Relaxed structures from a DFT study of the aqueous cleavage of the Si-O bond of Si(OSiH3)2Cl-OSiH3 (a cluster model of SiO2) by H3PO4; 3 further explicit waters

They can include metastable forms and fragments. Learned potentials proposed many of the starting structures.

The reactants' complex (1 Cl, 18 H, 10 O, 1 P and 4 Si atoms, singlet), relaxed in B3LYP-D4 in a continuum of water:
34
pbc="F F F"
Si -0.188 1.195 2.62
O 0.338 -0.371 2.65
Si 0.846 -1.754 2.022
Cl 1.738 -2.829 3.541
O 1.972 -1.507 0.868
Si 3.448 -0.731 0.682
O -0.336 -2.644 1.409
Si -1.922 -2.792 0.949
O 0.769 -1.962 -1.586
P 0.156 -0.529 -1.814
O 1.388 0.443 -1.784
O -0.694 -0.241 -0.521
O -0.625 -0.503 -3.076
O -1.864 2.07 -0.759
O 0.768 2.851 -1.107
O -2.541 1.47 -3.285
H 0.66 1.981 1.699
H -1.6 1.229 2.183
H -0.07 1.725 3.997
H 3.252 0.725 0.839
H 4.372 -1.238 1.722
H 3.937 -1.072 -0.667
H -1.986 -3.01 -0.51
H -2.467 -3.975 1.654
H -2.678 -1.584 1.342
H 1.289 -2.035 -0.753
H 1.182 1.41 -1.51
H -1.205 0.635 -0.538
H -2.582 2.349 -0.171
H -2.243 1.983 -1.675
H -0.188 2.745 -0.89
H 1.193 3.09 -0.268
H -1.858 0.758 -3.31
H -2.26 2.116 -3.951

The products' complex (1 Cl, 18 H, 10 O, 1 P and 4 Si atoms, singlet), relaxed in B3LYP-D4 in a continuum of water:
34
pbc="F F F"
Si 0.813 -0.808 3.613
O 0.803 0.442 2.529
Si 1.367 1.18 1.229
Cl 2.965 2.371 1.769
O 0.236 2.102 0.571
Si -0.181 3.267 -0.531
O -1.911 -0.345 0.141
Si -2.787 0.557 1.22
O 3.444 -0.346 -1.779
P 1.911 -0.392 -1.338
O 1.497 -1.831 -1.363
O 1.104 0.605 -2.123
O 1.953 0.07 0.193
O -0.29 -2.32 0.678
O -1.332 -0.064 -2.34
O -0.664 -2.485 -2.877
H 1.246 -0.265 4.921
H 1.759 -1.852 3.163
H -0.558 -1.348 3.721
H 1.032 3.753 -1.225
H -0.812 4.376 0.219
H -1.145 2.699 -1.493
H -3.001 1.882 0.596
H -4.105 -0.079 1.472
H -2.07 0.697 2.506
H 3.81 0.549 -1.885
H -1.637 -0.123 -1.367
H -0.361 0.295 -2.286
H 0.38 -2.232 -0.042
H 0.198 -2.357 -2.405
H -1.328 -1.123 0.417
H -1.197 -1.034 -2.642
H -0.434 -2.655 -3.804
H -0.704 -3.185 0.541

An intermediate (1 Cl, 18 H, 10 O, 1 P and 4 Si atoms, singlet), relaxed in B3LYP-D4 in a continuum of water:
34
pbc="F F F"
Si 1.685 1.973 -2.858
O 1.086 0.753 -1.907
Si 1.346 -0.015 -0.482
Cl 3.563 1.104 -0.429
O 2.176 -1.42 -0.428
Si 1.76 -3.021 -0.476
O 1.016 0.765 0.939
Si 1.526 2.14 1.739
O -0.211 -0.825 -0.492
P -1.579 -0.613 -1.175
O -2.054 0.866 -0.911
O -1.346 -0.637 -2.741
O -2.565 -1.65 -0.778
O -0.997 -0.304 2.418
O -1.889 -2.527 1.697
O -2.814 1.39 1.602
H 1.835 3.232 -2.1
H 2.951 1.588 -3.516
H 0.646 2.161 -3.903
H 0.947 -3.392 0.707
H 3.029 -3.782 -0.457
H 1.012 -3.336 -1.716
H 1.65 3.285 0.816
H 0.429 2.411 2.701
H 2.771 1.906 2.497
H -2.182 -2.335 0.767
H -2.358 1.073 0.019
H -0.536 -0.152 -2.998
H -1.74 0.345 2.199
H -0.234 -0.029 1.837
H -1.181 -3.186 1.614
H -1.329 -1.266 2.121
H -3.744 1.193 1.804
H -2.669 2.307 1.889

A reactant or product on its own (1 Cl, 8 H, 6 O, 1 P and 3 Si atoms, singlet), relaxed in B3LYP-D4 in a continuum of water:
19
pbc="F F F"
O -0.665 -1.198 -3.06
P 0.105 -0.374 -2.122
O 1.236 0.414 -2.885
O 0.767 -1.13 -0.898
O -0.73 0.714 -1.351
Si -1.196 0.96 0.215
Cl -2.612 2.429 0.139
O 0.059 1.456 1.074
Si 1.694 1.669 1.245
O -1.852 -0.374 0.803
Si -1.624 -1.883 1.459
H 1.81 0.982 -2.338
H 1.263 -1.942 -1.109
H 1.908 2.953 1.946
H 2.236 0.545 2.04
H 2.314 1.697 -0.1
H -0.313 -1.924 2.144
H -1.677 -2.885 0.373
H -2.721 -2.109 2.423
